Relaxed point defects in Sr2F2Se (P-3m1)

Each is one defect in a periodic cell, named by the atoms that it adds and removes. Nearby atoms may have rearranged, and its site needn't be the most stable one. Unless it was free, the lattice is the bulk crystal's, which may come from another functional.

Se in place of one Sr atom (F20Se11Sr19, charge +2), relaxed in r2SCAN:
50
Lattice="6.355 -3.669 7.0537 8.4733 0 -7.0537 4.2366 7.3381 7.0537" pbc="T T T"
F 10.669 -1.183 -2.634
F 8.441 2.48 -2.609
Sr 10.441 1.312 -2.022
Sr 12.652 -2.463 -1.926
Sr 6.396 1.219 -1.885
Se 4.21 -0.007 -0.056
Se 8.555 0.002 -0.003
Se 10.682 3.688 -0.014
Se 14.805 -3.383 0.206
Se 12.981 -0.113 0.199
Se 14.835 -1.214 1.159
Sr 6.372 -1.235 1.828
Sr 8.511 2.441 1.825
Sr 10.536 -1.273 1.941
Sr 4.295 2.346 1.89
Sr 12.77 2.578 1.954
Sr 10.495 6.089 1.981
F 10.687 1.238 2.63
F 8.441 -2.477 2.665
F 2.351 1.088 2.682
F 6.382 1.191 2.663
F 8.429 4.845 2.728
F 12.754 4.984 2.708
F 12.343 -2.635 2.806
F 14.871 1.664 2.812
F 8.504 2.323 4.343
F 6.245 6.127 4.343
F 6.366 -1.223 4.419
F 10.396 -1.105 4.406
F 4.276 2.358 4.386
F 12.671 2.503 4.391
F 17.173 2.54 4.424
F 10.61 6.022 4.415
Sr 8.507 -2.513 5.079
Sr 6.39 1.273 5.076
Sr 10.684 1.276 5.081
Sr 4.262 4.767 5.081
Sr 14.813 1.193 5.179
Sr 8.492 4.875 5.2
Sr 12.722 4.898 5.22
Se 12.643 -0.022 7.037
Se 6.348 3.681 7.011
Se 14.87 3.661 7.034
Se 10.549 3.599 7.058
Se 8.223 -0.15 7.233
Sr 12.696 2.404 8.884
Sr 8.482 2.516 9.01
Sr 6.432 6.11 8.988
F 10.537 1.105 9.701
F 8.487 4.917 9.758

Se in place of one Sr atom (F20Se11Sr19, charge -2), loosely relaxed in r2SCAN:
50
Lattice="6.355 -3.669 7.0537 8.4733 0 -7.0537 4.2366 7.3381 7.0537" pbc="T T T"
F 10.673 -1.299 -2.664
F 8.54 2.395 -2.548
Sr 6.353 1.235 -2.023
Sr 10.576 1.215 -1.937
Se 4.31 -0.004 -0.053
Se 8.49 -0.054 -0.041
Se 12.757 -0.05 0.015
Se 10.629 3.648 -0.047
Se 6.389 3.657 -0.045
Sr 6.387 -1.214 1.848
Sr 4.245 2.434 1.845
Sr 8.504 2.422 1.797
Sr 10.62 6.091 1.835
Sr 10.58 -1.272 1.934
Sr 12.757 2.479 1.915
Se 13.686 -0.556 2.164
F 8.517 4.811 2.635
F 8.427 -2.438 2.714
F 6.414 1.212 2.67
F 10.524 1.241 2.653
F 12.744 4.911 2.652
F 2.616 0.909 2.799
F 11.513 -3.212 3.061
F 14.886 2.716 3.094
F 6.364 -1.219 4.336
F 8.496 2.459 4.295
F 10.76 5.938 4.341
F 6.449 6.093 4.308
F 10.497 -1.11 4.4
F 4.327 2.406 4.379
F 12.548 2.453 4.381
Sr 14.821 1.202 5.016
Sr 17.009 4.737 5.124
Sr 12.808 4.827 5.129
Sr 8.568 4.918 5.107
Sr 8.485 -2.444 5.221
Sr 6.454 1.2 5.15
Sr 10.577 1.222 5.168
Sr 4.345 4.843 5.161
Se 6.433 3.616 6.952
Se 14.885 3.607 6.962
Se 4.281 7.282 7.02
Se 8.491 -0.003 7.057
Se 10.656 3.687 7.063
Sr 8.513 2.447 8.903
Sr 12.8 2.451 8.907
Sr 6.399 6.051 8.911
F 10.719 1.183 9.728
F 8.584 4.892 9.722
F 8.689 2.313 11.38

Se in place of one Sr atom (F20Se11Sr19, charge -4), loosely relaxed in r2SCAN:
50
Lattice="6.355 -3.669 7.0537 8.4733 0 -7.0537 4.2366 7.3381 7.0537" pbc="T T T"
F 10.515 -1.456 -2.727
Sr 12.714 -2.446 -1.931
Sr 10.513 1.225 -1.908
Sr 6.489 1.295 -1.944
F 8.462 2.431 -0.974
Se 4.26 0.033 -0.159
Se 12.664 0.018 -0.139
Se 8.441 -0.306 0.007
Se 10.83 3.799 0.012
Sr 8.454 2.461 1.523
Sr 6.253 -1.187 1.816
Sr 10.653 -1.247 1.826
Sr 12.757 2.388 1.809
Sr 4.041 2.473 1.84
Sr 10.715 6.206 1.829
F 10.525 1.239 2.534
F 8.461 4.889 2.544
F 6.382 1.241 2.565
F 12.772 4.88 2.614
F 8.393 -2.455 2.67
F 11.718 -3.034 3.03
Se 14.972 -1.35 3.026
F 14.82 2.29 2.993
F 3.334 0.511 3.061
F 8.44 2.527 4.134
F 6.427 6.124 4.24
F 6.332 -1.198 4.255
F 10.473 -1.026 4.275
F 12.473 2.419 4.284
F 4.373 2.666 4.277
F 10.701 5.85 4.282
Sr 8.514 4.919 5.015
Sr 8.477 -2.363 5.13
Sr 14.881 1.043 5.101
Sr 6.274 1.236 5.063
Sr 10.447 1.29 5.059
Sr 12.737 4.743 5.09
Sr 4.318 4.972 5.116
Se 6.433 -3.633 6.917
Se 8.393 0.067 6.895
Se 14.858 3.571 6.944
Se 6.428 3.701 6.928
Se 10.545 3.708 7.025
Se 12.441 0.126 7.052
Sr 12.718 2.499 8.848
Sr 8.44 2.402 8.89
Sr 6.354 6.144 8.905
F 10.59 1.315 9.687
F 8.485 4.858 9.684
F 8.645 2.461 11.381

Se in place of one Sr atom (F20Se11Sr19, charge +1, atomic moments summing to 0.6 μB), relaxed in r2SCAN:
50
Lattice="6.355 -3.669 7.0537 8.4733 0 -7.0537 4.2366 7.3381 7.0537" pbc="T T T"
Se 8.479 0.076 -6.94
F 10.633 -1.243 -2.633
F 8.458 2.46 -2.564
Sr 10.48 1.288 -1.984
Sr 12.668 -2.472 -1.905
Sr 6.409 1.22 -1.885
Se 4.229 -0.002 -0.036
Se 8.531 -0.022 0.019
Se 10.661 3.689 -0.006
Se 12.788 -0.007 0.097
Se 14.821 -1.201 0.814
Sr 8.503 2.444 1.833
Sr 10.546 -1.271 1.942
Sr 6.368 -1.228 1.853
Sr 4.286 2.379 1.906
Sr 12.746 2.553 1.955
Sr 10.522 6.084 1.97
F 8.444 -2.474 2.68
F 2.454 1.029 2.742
F 6.377 1.202 2.679
F 10.64 1.242 2.661
F 8.443 4.851 2.719
F 12.742 4.947 2.722
F 12.274 -2.691 2.838
F 14.853 1.751 2.848
F 8.484 2.378 4.338
F 6.302 6.123 4.345
F 6.373 -1.22 4.401
F 10.436 -1.119 4.399
F 4.291 2.429 4.389
F 12.633 2.477 4.404
F 17.134 2.518 4.415
F 10.622 6.004 4.416
Sr 8.513 -2.494 5.106
Sr 6.374 1.275 5.1
Sr 10.633 1.261 5.114
Sr 4.264 4.825 5.124
Sr 14.816 1.176 5.178
Sr 8.491 4.882 5.192
Sr 12.723 4.878 5.216
Se 12.657 -0.011 7.048
Se 14.856 3.647 7.044
Se 6.356 3.67 7.033
Se 10.563 3.628 7.08
Se 8.388 -0.034 7.151
Sr 12.702 2.41 8.904
Sr 8.479 2.507 9.011
Sr 6.42 6.1 8.997
F 10.567 1.151 9.733
F 8.496 4.917 9.769

Se in place of one Sr atom (F20Se11Sr19, charge -1, atomic moments summing to 0.6 μB), loosely relaxed in r2SCAN:
50
Lattice="6.355 -3.669 7.0537 8.4733 0 -7.0537 4.2366 7.3381 7.0537" pbc="T T T"
F 10.643 -1.281 -2.645
F 8.51 2.466 -2.579
Sr 10.52 1.262 -1.993
Sr 6.412 1.203 -1.915
Se 4.288 -0.034 -0.057
Se 8.523 -0.071 -0.031
Se 12.66 -0.068 -0.04
Se 6.353 3.637 -0.036
Se 10.622 3.64 -0.022
Se 14.315 -0.294 1.601
Sr 8.512 2.414 1.819
Sr 10.628 6.105 1.849
Sr 10.533 -1.291 1.949
Sr 6.38 -1.248 1.854
Sr 4.274 2.385 1.878
Sr 12.769 2.513 1.92
F 8.443 -2.487 2.717
F 6.403 1.185 2.674
F 10.575 1.174 2.675
F 8.494 4.818 2.673
F 12.707 4.911 2.676
F 2.561 0.934 2.763
F 12.148 -2.79 2.87
F 14.851 2.857 3.205
F 8.482 2.377 4.316
F 6.43 6.076 4.317
F 6.364 -1.231 4.358
F 10.459 -1.164 4.416
F 17.126 2.297 4.355
F 4.307 2.396 4.374
F 12.519 2.382 4.383
F 10.677 5.97 4.363
Sr 6.386 1.185 5.13
Sr 14.816 1.229 5.079
Sr 16.951 4.703 5.125
Sr 12.77 4.807 5.137
Sr 8.536 4.866 5.142
Sr 8.446 -2.518 5.22
Sr 10.556 1.194 5.177
Sr 4.314 4.835 5.175
Se 6.407 3.599 6.964
Se 14.824 3.597 7.032
Se 4.261 7.255 7.007
Se 8.424 -0.054 7.136
Se 10.608 3.635 7.07
Sr 12.727 2.386 8.913
Sr 6.373 6.048 8.927
Sr 8.45 2.476 8.954
F 10.659 1.15 9.736
F 8.572 4.892 9.731

Se in place of one Sr atom (F20Se11Sr19, charge -3, atomic moments summing to 0.6 μB), loosely relaxed in r2SCAN:
50
Lattice="6.355 -3.669 7.0537 8.4733 0 -7.0537 4.2366 7.3381 7.0537" pbc="T T T"
Se 8.445 0.971 -4.453
F 10.56 -1.429 -2.7
F 8.451 2.655 -2.208
Sr 6.39 1.261 -2.057
Sr 10.503 1.218 -2.028
Sr 12.723 -2.357 -1.911
Se 4.26 0.074 -0.125
Se 12.627 0.077 -0.088
Se 8.427 -0.016 -0.034
Se 10.649 3.726 -0.034
Sr 10.576 -1.211 1.835
Sr 6.279 -1.124 1.848
Sr 12.726 2.426 1.819
Sr 4.253 2.481 1.847
Sr 8.489 2.482 1.787
Sr 10.605 6.163 1.883
F 12.729 4.765 2.624
F 8.425 4.857 2.636
F 8.401 -2.332 2.669
F 6.429 1.283 2.667
F 10.552 1.295 2.651
F 14.838 1.808 2.811
F 11.345 -3.178 3.095
F 3.41 0.561 3.075
F 6.373 -1.147 4.311
F 10.612 -0.971 4.317
F 8.481 2.515 4.293
F 17.044 2.499 4.338
F 4.415 2.706 4.297
F 10.614 5.842 4.335
F 6.385 6.183 4.295
F 12.615 2.454 4.351
Sr 8.534 -2.333 5.136
Sr 12.714 4.897 5.092
Sr 4.273 4.966 5.141
Sr 8.474 4.951 5.105
Sr 6.302 1.247 5.175
Sr 10.559 1.319 5.177
Sr 14.843 1.314 5.157
Se 8.471 0.045 7.018
Se 6.394 3.722 6.991
Se 14.84 3.702 6.966
Se 12.682 0.078 7.063
Se 10.598 3.76 7.063
Sr 8.477 2.466 8.894
Sr 12.768 2.545 8.9
Sr 6.352 6.174 8.946
F 10.623 1.341 9.71
F 8.518 4.893 9.72
Se 10.633 3.701 13.943

Sr in place of one F atom (F19Se10Sr21, charge +1), relaxed in r2SCAN:
50
Lattice="6.355 -3.669 7.0537 8.4733 0 -7.0537 4.2366 7.3381 7.0537" pbc="T T T"
F 7.681 0.749 -3.673
F 10.599 -1.321 -2.696
Sr 8.417 2.518 -2.218
Sr 12.763 -2.39 -1.895
Sr 5.797 1.017 -1.923
Sr 11.062 0.964 -1.877
Se 8.391 0.228 -0.181
Se 10.427 3.643 -0.193
Se 12.642 7.244 -0.069
Se 4.023 -0.058 0.054
Se 12.845 -0.036 0.07
Sr 14.985 -1.308 1.643
Sr 6.269 -1.209 1.811
Sr 10.421 -0.959 1.845
Sr 4.227 2.462 1.83
Sr 12.495 2.476 1.844
Sr 10.564 6.085 1.841
Sr 8.345 2.541 1.867
F 8.331 -2.395 2.62
F 6.33 1.216 2.633
F 10.406 1.386 2.633
F 8.394 4.909 2.647
F 12.567 4.922 2.649
F 2.136 1.201 2.789
F 15.97 0.294 3.363
F 10.33 -1.332 4.248
F 6.32 -1.199 4.306
F 4.365 2.427 4.31
F 8.424 2.475 4.325
F 16.967 2.647 4.302
F 12.703 2.776 4.306
F 6.295 6.094 4.306
F 10.311 6.052 4.318
Sr 8.314 -2.491 5.108
Sr 6.436 1.209 5.147
Sr 10.69 1.231 5.078
Sr 14.793 1.872 5.143
Sr 4.175 4.842 5.107
Sr 12.564 5.102 5.13
Sr 8.328 4.81 5.19
Se 8.557 -0.001 6.928
Se 12.768 0.004 6.91
Se 10.57 3.684 6.989
Se 6.268 3.565 7.141
Se 14.829 3.93 7.193
Sr 8.556 2.397 8.884
Sr 12.683 2.493 8.879
Sr 6.244 6.046 8.945
F 10.62 1.215 9.694
F 8.453 4.914 9.717

Sr in place of one F atom (F19Se10Sr21, charge +3), relaxed in r2SCAN:
50
Lattice="6.355 -3.669 7.0537 8.4733 0 -7.0537 4.2366 7.3381 7.0537" pbc="T T T"
F 10.145 1.542 -3.83
F 10.683 -1.334 -2.719
Sr 8.474 2.463 -2.255
Sr 12.823 -2.462 -1.894
Sr 5.758 0.925 -1.777
Sr 11.142 0.897 -1.778
Se 8.417 0.183 -0.253
Se 10.489 3.614 -0.262
Se 12.691 7.167 -0.052
Se 3.96 -0.054 0.192
Se 12.85 -0.078 0.19
Sr 15.023 -1.351 1.505
Sr 6.288 -1.218 1.839
Sr 4.384 2.515 1.805
Sr 8.43 2.514 1.829
Sr 12.587 2.475 1.809
Sr 10.55 6.059 1.831
Sr 10.395 -1.014 1.852
F 8.379 -2.377 2.637
F 6.432 1.234 2.601
F 10.515 1.342 2.631
F 8.417 4.875 2.609
F 12.563 4.87 2.66
F 13.373 -2.275 3.217
F 14.913 0.579 3.185
F 10.468 -1.288 4.261
F 6.332 -1.198 4.337
F 4.397 2.327 4.273
F 8.467 2.463 4.306
F 16.997 2.525 4.284
F 12.763 2.603 4.263
F 6.372 6.112 4.303
F 10.38 6.066 4.303
Sr 8.365 -2.485 5.119
Sr 6.491 1.189 5.137
Sr 10.614 1.301 5.101
Sr 4.285 4.82 5.096
Sr 12.62 4.993 5.132
Sr 8.369 4.804 5.169
Sr 14.857 1.89 5.263
Se 12.823 -0.002 6.759
Se 8.623 -0.002 6.967
Se 10.611 3.711 6.986
Se 6.324 3.526 7.095
Se 14.864 3.953 7.205
Sr 8.601 2.436 8.858
Sr 12.72 2.516 8.88
Sr 6.26 5.874 8.942
F 10.687 1.203 9.681
F 8.503 4.839 9.728

Sr in place of one F atom (F19Se10Sr21, charge -1, atomic moments summing to 0.5 μB), loosely relaxed in r2SCAN:
50
Lattice="6.355 -3.669 7.0537 8.4733 0 -7.0537 4.2366 7.3381 7.0537" pbc="T T T"
F 10.6 -1.462 -2.631
Sr 11.142 0.887 -2.145
Sr 5.878 1.006 -2.033
Sr 12.777 -2.449 -1.924
Sr 8.561 2.515 -1.643
Se 4.047 -0.086 -0.062
Se 8.383 0.08 -0.056
Se 10.592 3.653 -0.024
Se 12.713 7.196 -0.02
Se 12.783 -0.013 0.059
Sr 14.732 -1.412 1.748
Sr 10.515 -1.123 1.843
Sr 10.52 6.106 1.806
Sr 6.186 -1.152 1.88
Sr 4.25 2.363 1.883
Sr 8.469 2.486 1.945
Sr 12.68 2.499 1.89
F 12.373 -2.589 2.609
F 8.359 -2.419 2.646
F 12.527 4.911 2.643
F 6.495 1.251 2.652
F 10.509 1.266 2.673
F 8.377 4.871 2.651
F 14.79 3.236 3.017
F 3.952 0.087 3.106
F 10.375 -1.251 4.302
F 4.491 2.465 4.328
F 10.375 6.022 4.296
F 6.305 6.098 4.267
F 6.364 -1.253 4.353
F 8.497 2.415 4.361
F 12.47 2.63 4.371
F 17.094 2.551 4.382
Sr 14.762 1.888 4.939
Sr 8.345 -2.512 5.135
Sr 6.431 1.142 5.14
Sr 4.179 4.804 5.07
Sr 12.585 5.033 5.104
Sr 10.594 1.198 5.162
Sr 8.356 4.81 5.156
Se 6.308 3.554 6.931
Se 8.476 -0.099 7.016
Se 12.72 -0.016 6.985
Se 10.529 3.695 7.02
Se 14.753 3.819 7.076
Sr 8.461 2.368 8.928
Sr 12.648 2.496 8.862
Sr 6.395 5.769 9.013
F 10.649 1.205 9.654
F 8.627 4.732 9.71

Sr in place of one F atom (F19Se10Sr21, charge -3), relaxed in r2SCAN:
50
Lattice="6.355 -3.669 7.0537 8.4733 0 -7.0537 4.2366 7.3381 7.0537" pbc="T T T"
F 10.662 -1.433 -2.63
Sr 5.761 0.946 -2.087
Sr 11.149 0.95 -2.098
Sr 12.822 -2.391 -1.97
Sr 8.457 2.456 -1.93
Se 8.456 0.095 -0.08
Se 10.542 3.646 -0.117
Se 4.021 -0.078 0.009
Se 12.84 -0.036 0.024
Sr 14.919 -1.33 1.656
Sr 10.569 -1.169 1.936
Sr 6.209 -1.116 1.865
Sr 4.282 2.407 1.901
Sr 8.515 2.467 1.868
Sr 12.726 2.454 1.904
Sr 10.515 6.155 1.895
F 8.256 -2.358 2.608
F 6.543 1.266 2.63
F 10.543 1.297 2.64
F 8.407 4.775 2.636
F 12.521 4.877 2.594
F 14.817 3.311 3.049
F 10.681 -3.502 3.228
F 4.113 0.091 3.239
F 6.441 -1.237 4.347
F 8.529 2.434 4.33
F 4.573 2.516 4.326
F 6.277 6.05 4.303
F 10.284 -1.09 4.361
F 12.516 2.697 4.38
F 10.441 5.876 4.361
Sr 14.821 1.876 4.938
Sr 8.414 -2.54 5.069
Sr 6.462 1.152 5.11
Sr 10.689 1.235 5.134
Sr 4.165 4.82 5.062
Sr 8.377 4.833 5.132
Sr 12.658 5.083 5.073
Se 6.331 3.572 6.932
Se 8.562 -0.04 6.962
Se 12.779 -0.003 6.974
Se 10.594 3.71 7.029
Se 14.866 3.87 7.024
Se 4.243 7.223 6.974
Sr 8.496 2.397 8.923
Sr 12.821 2.581 8.917
Sr 6.353 5.836 9.039
F 10.718 1.262 9.639
F 8.647 4.771 9.673
F 8.669 2.609 11.4

Sr in place of one F atom (F19Se10Sr21, charge +2, atomic moments summing to 0.3 μB), relaxed in r2SCAN:
50
Lattice="6.355 -3.669 7.0537 8.4733 0 -7.0537 4.2366 7.3381 7.0537" pbc="T T T"
F 7.048 1.39 -3.783
F 10.193 1.736 -3.76
F 10.746 -1.131 -2.731
Sr 8.469 2.52 -2.189
Sr 12.771 -2.482 -1.933
Sr 5.76 0.912 -1.754
Sr 11.169 0.992 -1.727
Se 8.426 0.168 -0.259
Se 10.498 3.646 -0.239
Se 12.702 7.143 -0.037
Se 3.935 -0.075 0.21
Se 12.858 -0.092 0.201
Sr 15.02 -1.402 1.536
Sr 6.313 -1.211 1.822
Sr 10.402 -1.022 1.845
Sr 4.358 2.506 1.812
Sr 8.444 2.51 1.819
Sr 10.524 6.05 1.811
Sr 12.665 2.49 1.866
F 8.382 -2.372 2.638
F 6.437 1.228 2.587
F 10.506 1.316 2.626
F 8.396 4.859 2.609
F 12.487 4.887 2.658
F 14.867 0.538 3.158
F 10.468 -1.306 4.264
F 6.337 -1.214 4.332
F 4.43 2.331 4.268
F 8.468 2.442 4.293
F 12.562 2.52 4.32
F 6.382 6.133 4.28
F 10.361 6.077 4.292
Sr 8.35 -2.5 5.129
Sr 6.49 1.16 5.121
Sr 10.579 1.276 5.114
Sr 14.841 1.996 5.079
Sr 4.298 4.823 5.086
Sr 12.667 4.962 5.102
Sr 8.373 4.799 5.154
Se 12.805 -0.005 6.777
Se 8.596 -0.01 6.984
Se 6.32 3.505 6.986
Se 10.597 3.713 6.981
Se 14.851 3.927 7.211
Sr 8.536 2.464 8.887
Sr 12.701 2.502 8.857
Sr 6.289 5.717 8.996
F 10.691 1.186 9.664
F 8.61 4.868 9.705
F 8.666 2.468 11.352

Sr in place of one F atom (F19Se10Sr21, charge -2, atomic moments summing to 0.2 μB), relaxed in r2SCAN:
50
Lattice="6.355 -3.669 7.0537 8.4733 0 -7.0537 4.2366 7.3381 7.0537" pbc="T T T"
F 10.623 -1.399 -2.652
Sr 5.727 0.915 -2.062
Sr 11.179 0.953 -2.097
Sr 12.816 -2.378 -1.965
Sr 8.455 2.444 -1.878
Se 8.447 0.08 -0.107
Se 10.534 3.661 -0.111
Se 4.004 -0.071 0.028
Se 12.831 -0.015 0.068
Sr 14.943 -1.331 1.642
Sr 10.536 -1.19 1.925
Sr 6.201 -1.112 1.871
Sr 4.311 2.425 1.894
Sr 8.52 2.457 1.875
Sr 12.7 2.496 1.873
Sr 10.485 6.153 1.887
F 8.268 -2.332 2.605
F 6.538 1.278 2.62
F 10.559 1.275 2.646
F 8.4 4.767 2.632
F 12.517 4.898 2.612
F 14.817 3.28 3.026
F 10.676 -3.513 3.219
F 4.11 0.098 3.248
F 8.527 2.432 4.331
F 4.563 2.519 4.327
F 6.272 6.065 4.308
F 6.431 -1.236 4.355
F 10.338 -1.088 4.362
F 12.541 2.627 4.358
F 10.461 5.9 4.363
Sr 14.858 1.881 4.938
Sr 8.411 -2.528 5.071
Sr 6.462 1.155 5.106
Sr 10.65 1.256 5.15
Sr 4.181 4.828 5.062
Sr 8.373 4.838 5.126
Sr 12.652 5.023 5.091
Se 12.785 0.008 6.94
Se 6.339 3.562 6.926
Se 8.56 -0.039 6.965
Se 10.592 3.72 7.027
Se 14.864 3.868 7.011
Se 4.238 7.221 7.007
Sr 8.521 2.404 8.914
Sr 12.82 2.587 8.922
Sr 6.369 5.785 9.017
F 10.733 1.251 9.634
F 8.637 4.774 9.676
F 8.682 2.618 11.398

Sr in place of one Se atom (F20Se9Sr21, charge +2), loosely relaxed in r2SCAN:
50
Lattice="6.355 -3.669 7.0537 8.4733 0 -7.0537 4.2366 7.3381 7.0537" pbc="T T T"
F 8.481 2.48 -2.709
F 10.659 -1.275 -2.379
Sr 10.519 1.225 -1.857
Sr 6.335 1.254 -1.892
Sr 12.887 -2.58 -1.662
Se 4.071 -0.06 0.006
Se 12.709 0.029 -0.045
Se 8.43 0.067 -0.014
Se 10.6 3.773 0.051
Sr 6.449 -1.207 1.828
Sr 10.593 -1.17 1.792
Sr 4.23 2.412 1.756
Sr 12.658 2.382 1.813
Sr 14.742 -1.149 1.893
Sr 8.427 2.49 1.858
Sr 10.416 6.204 1.908
F 12.948 5.632 2.419
F 8.5 -2.441 2.6
F 1.969 0.921 2.602
F 12.686 -2.409 2.69
F 6.304 1.25 2.651
F 14.767 1.239 2.672
F 10.55 1.257 2.674
F 8.314 4.979 2.755
F 4.115 2.344 4.234
F 12.673 2.632 4.246
F 10.611 -1.166 4.288
F 6.427 -1.107 4.297
F 16.884 2.305 4.293
F 8.425 2.466 4.343
F 10.541 6.102 4.351
F 5.995 6.255 4.693
Sr 4.03 4.674 4.939
Sr 8.52 -2.235 4.968
Sr 6.325 1.239 5.14
Sr 10.576 1.279 5.145
Sr 14.766 1.266 5.17
Sr 8.47 4.852 5.192
Sr 12.671 4.967 5.19
Se 8.417 -0.054 7.03
Se 12.672 0.02 7.009
Se 10.542 3.689 7.024
Se 14.762 3.679 7.049
Se 6.292 3.77 7.104
Sr 5.278 6.602 7.278
Sr 8.475 2.359 8.872
Sr 12.629 2.463 8.89
Sr 6.973 5.89 9.523
F 10.575 1.148 9.631
F 8.872 4.653 9.938

Sr in place of one Se atom (F20Se9Sr21, charge +4), loosely relaxed in r2SCAN:
50
Lattice="6.355 -3.669 7.0537 8.4733 0 -7.0537 4.2366 7.3381 7.0537" pbc="T T T"
F 8.444 2.429 -2.574
F 10.533 -1.3 -2.503
Sr 6.359 1.186 -1.874
Sr 12.665 -2.372 -1.799
Sr 10.511 1.177 -1.769
Se 4.058 -0.043 -0.083
Se 12.824 -0.051 0.034
Se 8.4 0 0.029
Se 10.593 3.748 0.032
Sr 10.624 -1.195 1.742
Sr 6.351 -1.269 1.828
Sr 4.178 2.344 1.796
Sr 12.628 2.294 1.838
F 12.8 6.681 1.795
Sr 8.383 2.438 1.877
Sr 10.379 6.143 1.936
Sr 14.808 -1.236 2.097
Sr 2.462 -1.269 2.28
F 8.514 -2.448 2.466
F 12.709 -2.474 2.675
F 2.087 1.138 2.747
F 6.279 1.121 2.654
F 10.536 1.243 2.652
F 8.313 4.933 2.737
F 14.934 1.2 2.833
F 10.743 -1.118 4.211
F 6.42 -1.334 4.328
F 4.196 2.162 4.292
F 12.653 2.599 4.258
F 10.597 5.989 4.345
F 8.377 2.415 4.379
F 6.085 6.244 4.481
Sr 8.745 -2.163 4.76
Sr 4.108 4.416 4.95
Sr 6.347 1.125 5.108
Sr 10.557 1.267 5.132
Sr 8.449 4.825 5.164
Sr 14.621 1.151 5.3
Sr 12.632 4.879 5.353
Sr 5.261 6.844 6.724
Se 8.321 -0.245 7.004
Se 14.834 3.623 7.017
Se 12.565 -0.029 7.072
Se 10.484 3.635 7.055
Se 6.161 3.866 7.144
Sr 8.381 2.333 8.739
Sr 12.592 2.415 8.921
F 10.334 1.108 9.681
F 8.483 4.615 9.907
F 9.732 3.015 12.467

Sr in place of one Se atom (F20Se9Sr21, charge -2), relaxed in r2SCAN:
50
Lattice="6.355 -3.669 7.0537 8.4733 0 -7.0537 4.2366 7.3381 7.0537" pbc="T T T"
F 8.279 2.548 -2.64
F 10.662 -1.434 -2.193
Sr 10.546 1.236 -2.055
Sr 6.386 1.191 -1.988
Sr 12.967 -2.568 -1.732
Se 4.248 0.045 -0.299
Se 8.42 0.033 -0.039
Se 12.749 0.023 -0.031
Se 10.545 3.679 0.012
Sr 1.431 -0.402 0.192
Sr 10.589 -1.179 1.698
Sr 6.196 -1.159 1.775
Sr 8.415 2.455 1.817
Sr 4.132 2.348 1.898
Sr 12.617 2.4 1.862
Sr 10.701 6.165 1.94
Sr 14.794 -1.173 2.005
F 8.43 -2.423 2.406
F 12.564 -2.365 2.638
F 6.363 1.266 2.61
Sr 14.973 5.492 2.628
F 10.513 1.28 2.655
F 14.684 1.296 2.669
F 8.387 4.815 2.678
F 12.565 4.64 2.837
F 2.162 3.406 3.325
F 6.505 -1.088 4.181
F 10.58 -1.068 4.164
F 8.429 2.408 4.329
F 6.372 6.135 4.337
F 4.411 2.404 4.353
F 12.628 2.355 4.391
F 16.819 2.424 4.357
F 10.538 5.993 4.365
Sr 8.572 -2.354 4.744
Sr 3.945 4.706 4.94
Sr 6.34 1.186 5.111
Sr 8.439 4.853 5.109
Sr 10.547 1.207 5.152
Sr 14.785 1.206 5.163
Sr 12.634 4.857 5.293
Se 8.401 -0.211 6.929
Se 12.617 -0.038 7.02
Se 10.464 3.615 7.046
Se 14.862 3.588 7.09
Se 6.269 3.813 7.071
Sr 12.698 2.414 8.869
Sr 8.443 2.163 8.952
F 10.672 1.238 9.625
F 8.708 4.633 9.878

Sr in place of one Se atom (F20Se9Sr21, charge +3, atomic moments summing to 0.3 μB), loosely relaxed in r2SCAN:
50
Lattice="6.355 -3.669 7.0537 8.4733 0 -7.0537 4.2366 7.3381 7.0537" pbc="T T T"
F 10.176 0.729 -4.588
F 8.526 2.489 -2.69
F 10.832 -1.333 -2.441
Sr 6.367 1.223 -1.888
Sr 10.531 1.166 -1.88
Sr 13.008 -2.598 -1.684
Se 12.755 0.053 -0.063
Se 4.01 -0.067 -0.048
Se 8.451 0.015 -0.028
Se 10.605 3.799 0.057
Sr 4.306 2.413 1.71
Sr 6.482 -1.236 1.826
Sr 10.644 -1.184 1.763
Sr 8.452 2.447 1.845
Sr 12.673 2.421 1.794
Sr 14.708 -1.078 1.955
Sr 10.368 6.17 1.989
F 12.916 5.49 2.489
F 8.546 -2.51 2.601
F 6.33 1.217 2.632
F 10.585 1.254 2.635
F 12.711 -2.433 2.713
F 14.803 1.298 2.654
F 8.263 5.023 2.832
F 4.062 2.303 4.166
F 12.696 2.607 4.237
F 10.661 -1.156 4.261
F 6.464 -1.118 4.316
F 16.932 2.311 4.305
F 8.465 2.428 4.338
F 10.579 6.075 4.396
Sr 8.59 -2.166 4.953
Sr 4.011 4.612 4.952
Sr 6.345 1.243 5.126
Sr 10.626 1.259 5.099
Sr 12.757 4.948 5.148
Sr 14.8 1.274 5.152
Sr 8.592 4.779 5.236
Se 12.713 -0.001 6.969
Se 10.629 3.658 7.012
Se 14.861 3.677 7.003
Se 6.257 3.857 7.018
Se 8.406 -0.084 7.056
Sr 5.083 6.815 7.495
Sr 12.7 2.45 8.738
Sr 8.543 2.342 8.874
Sr 6.97 5.753 9.429
F 10.684 1.166 9.648
F 8.912 4.638 9.916
F 11.202 3.287 12.212
